Relaxed surfaces of MgPtO3 (R3c)

Miller indices refer to the conventional cell with roughly a = 5.2 Å, c = 13.7 Å. A slab's termination, or an adsorbate's site, needn't be the most stable one. Unless it was free, the lattice is the bulk crystal's, which may come from another functional.

A (01-12) slab (6 Mg, 18 O and 6 Pt atoms), relaxed in r2SCAN with the first 10 atoms held:
30
Lattice="5.1488 0 0 0 5.4549 0 0 0 24.0484" pbc="T T F"
O 1.819 2.643 10.899
O 0.755 5.371 10.899
Mg 2.574 0.682 11.239
Mg 0 3.41 11.239
O 4.124 1.893 12.053
O 3.599 4.621 12.053
Pt 0 0.287 12.754
Pt 2.574 3.014 12.754
O 1.78 1.181 13.15
O 0.795 3.908 13.15
O 3.264 2.3 7.157
O 4.459 5.027 7.157
Mg 2.687 0.376 7.495
Mg 5.037 3.103 7.495
O 1.023 1.546 8.21
O 1.551 4.273 8.21
Pt 2.58 2.668 8.968
Pt 5.143 5.395 8.968
O 3.379 0.843 9.426
O 4.344 3.571 9.426
O 4.353 0.195 14.613
O 3.37 2.922 14.613
Mg 2.522 1.013 15.025
Mg 0.052 3.741 15.025
O 1.048 2.24 15.782
O 1.526 4.968 15.782
Pt 5.071 0.668 16.432
Pt 2.652 3.396 16.432
O 3.435 1.629 16.955
O 4.288 4.357 16.955

A (11-20) slab (8 Mg, 24 O and 8 Pt atoms), relaxed in r2SCAN:
40
Lattice="5.4549 0 0 0.595 7.4775 0 0 0 24.0921" pbc="T T F"
O 4.922 7.001 7.169
O 1.248 4.105 7.408
O 2.727 1.88 7.467
Mg 0.704 2.238 8.09
Mg 0.903 5.935 8.116
Pt 2.869 0.04 8.221
Pt 2.96 3.707 8.272
O 0.858 0.378 8.941
O 2.925 5.631 8.903
O 4.66 2.988 9.21
O 1.9 2.99 9.782
O 5.637 5.604 9.987
O 3.503 0.362 10.075
Pt 0.297 3.724 10.744
Mg 3.644 5.916 10.747
Pt 6.004 7.456 10.738
Mg 3.455 2.217 10.791
O 5.39 1.863 11.508
O 3.923 4.108 11.545
O 2.137 6.739 11.776
O 4.864 6.739 12.316
O 1.196 4.108 12.547
O 2.662 1.863 12.584
Mg 0.727 2.217 13.301
Pt 3.024 3.724 13.348
Mg 0.917 5.916 13.345
Pt 3.277 7.456 13.354
O 0.776 0.362 14.017
O 2.91 5.604 14.105
O 4.628 2.99 14.31
O 1.932 2.988 14.882
O 3.586 0.378 15.151
O 5.653 5.631 15.189
Pt 5.688 3.707 15.82
Pt 0.142 0.04 15.871
Mg 3.431 2.238 16.002
Mg 3.63 5.935 15.976
O 5.455 1.88 16.625
O 3.975 4.105 16.684
O 2.195 7.001 16.923

A (0001) slab (6 Mg, 18 O and 6 Pt atoms), relaxed in r2SCAN with the first 12 atoms held:
30
Lattice="5.1488 0 0 -2.5744 4.459 0 0 0 27.5468" pbc="T T F"
Mg 0 0 11.239
Pt 0 2.973 11.734
O 0.755 1.354 12.699
O -1.78 3.128 12.699
O 1.024 4.436 12.699
Mg 2.574 1.486 13.526
Pt 0 0 14.021
O 1.78 0.155 14.985
O 4.124 1.463 14.985
O 1.819 2.84 14.985
Mg 0 2.973 15.813
Pt 2.574 1.486 16.308
Pt 0 0 7.787
O 3.266 0.139 8.058
O 1.062 1.562 8.058
O 3.396 2.759 8.058
Mg 0 2.973 9.022
Pt 2.574 1.486 9.374
O -0.796 1.622 10.386
O 1.568 2.959 10.386
O -0.772 4.338 10.386
O 0.806 1.581 17.28
O -1.609 2.971 17.28
O 0.803 4.367 17.28
Mg 0 0 18.416
Pt 0 2.973 18.537
O -0.687 1.503 19.571
O 1.616 3.113 19.571
O -0.929 4.302 19.571
Mg 2.574 1.486 19.837

A (11-23) slab (20 Mg, 60 O and 20 Pt atoms), relaxed in r2SCAN with the first 30 atoms held:
100
Lattice="9.0982 0 0 3.6273 10.2892 0 0 0 25.2947" pbc="T T F"
O 0.348 0.762 10.569
O 2.161 5.906 10.569
O 4.8 4.181 10.769
O 6.614 9.325 10.769
Mg 4.14 0.709 11.404
Mg 5.954 5.854 11.404
Pt 1.463 2.072 11.647
Pt 3.277 7.217 11.647
O 2.585 3.621 12.349
O 4.399 8.765 12.349
O 7.361 0.386 12.549
Mg 7.232 2.511 12.526
O 9.175 5.531 12.549
Mg 9.046 7.656 12.526
O 5.179 1.951 12.584
O 6.993 7.095 12.584
O 2.514 0.754 12.778
Pt 4.555 3.874 12.769
O 6.532 4.366 12.813
O 4.328 5.898 12.778
Pt 6.369 9.018 12.769
O 8.346 9.51 12.813
O 9.171 2.64 13.013
O 10.985 7.785 13.013
Mg 10.324 4.313 13.648
Mg 12.138 9.457 13.648
Pt 5.834 0.531 13.89
Pt 7.648 5.676 13.89
O 6.956 2.08 14.593
O 8.77 7.225 14.593
O 3.615 6.307 6.758
O 4.91 8.611 6.777
Pt 2.355 5.289 7.565
Pt 5.222 6.917 7.647
Pt 4.074 9.911 7.76
O 1.266 1.36 7.895
O 7.698 3.443 8.028
O 5.564 5.005 8.01
O 9.543 8.628 8.039
Mg 5.883 0.34 8.094
Mg 7.689 5.428 8.079
O 7.406 10.198 8.073
O 5.129 2.203 8.317
Pt 3.182 1.739 8.358
O 7.013 7.3 8.363
O 7.87 0.474 8.526
O 2.578 3.667 8.476
O 9.675 5.623 8.48
Mg 8.874 2.288 9.064
Mg 10.57 7.464 9.22
Pt 6.207 3.598 9.33
Pt 8.024 8.748 9.33
O 7.321 5.116 10.117
O 9.127 10.286 10.116
O 3.024 1.966 10.341
O 11.732 8.633 10.321
Mg 4.705 9.111 10.329
O 9.873 3.466 10.364
Mg 2.892 4.082 10.378
O 4.753 7.083 10.358
Pt 7.484 0.276 10.517
O 7.223 2.285 10.514
Pt 9.292 5.396 10.522
O 9.02 7.421 10.524
O 0.433 0.38 14.848
Mg 2.441 0.894 14.769
O 4.495 3.953 14.827
O 2.244 5.525 14.847
Mg 4.249 6.041 14.765
O 6.308 9.097 14.822
Pt 8.924 2.323 14.991
O 1.799 2.763 15.027
O 8.647 4.341 15.036
Pt 10.732 7.474 14.988
O 3.608 7.91 15.026
O 10.455 9.49 15.039
O 4.41 1.179 15.162
O 6.224 6.326 15.159
Mg 5.779 2.759 16.117
Pt 2.899 4.029 16.141
Mg 7.588 7.906 16.114
Pt 4.711 9.173 16.139
O 2.162 0.424 16.931
O 8.633 2.438 16.936
O 3.978 5.568 16.933
O 10.464 7.585 16.939
Pt 4.2 0.741 17.068
Mg 8.62 4.432 17.076
Pt 6.015 5.884 17.063
Mg 10.431 9.578 17.078
O 6.077 1.136 17.287
O 3.81 2.703 17.257
O 6.523 4.096 17.331
O 7.893 6.28 17.28
O 5.625 7.847 17.252
O 8.337 9.239 17.327
O 10.591 4.479 17.507
O 12.405 9.624 17.505
Mg 0.505 1.048 17.706
Mg 2.323 6.188 17.712
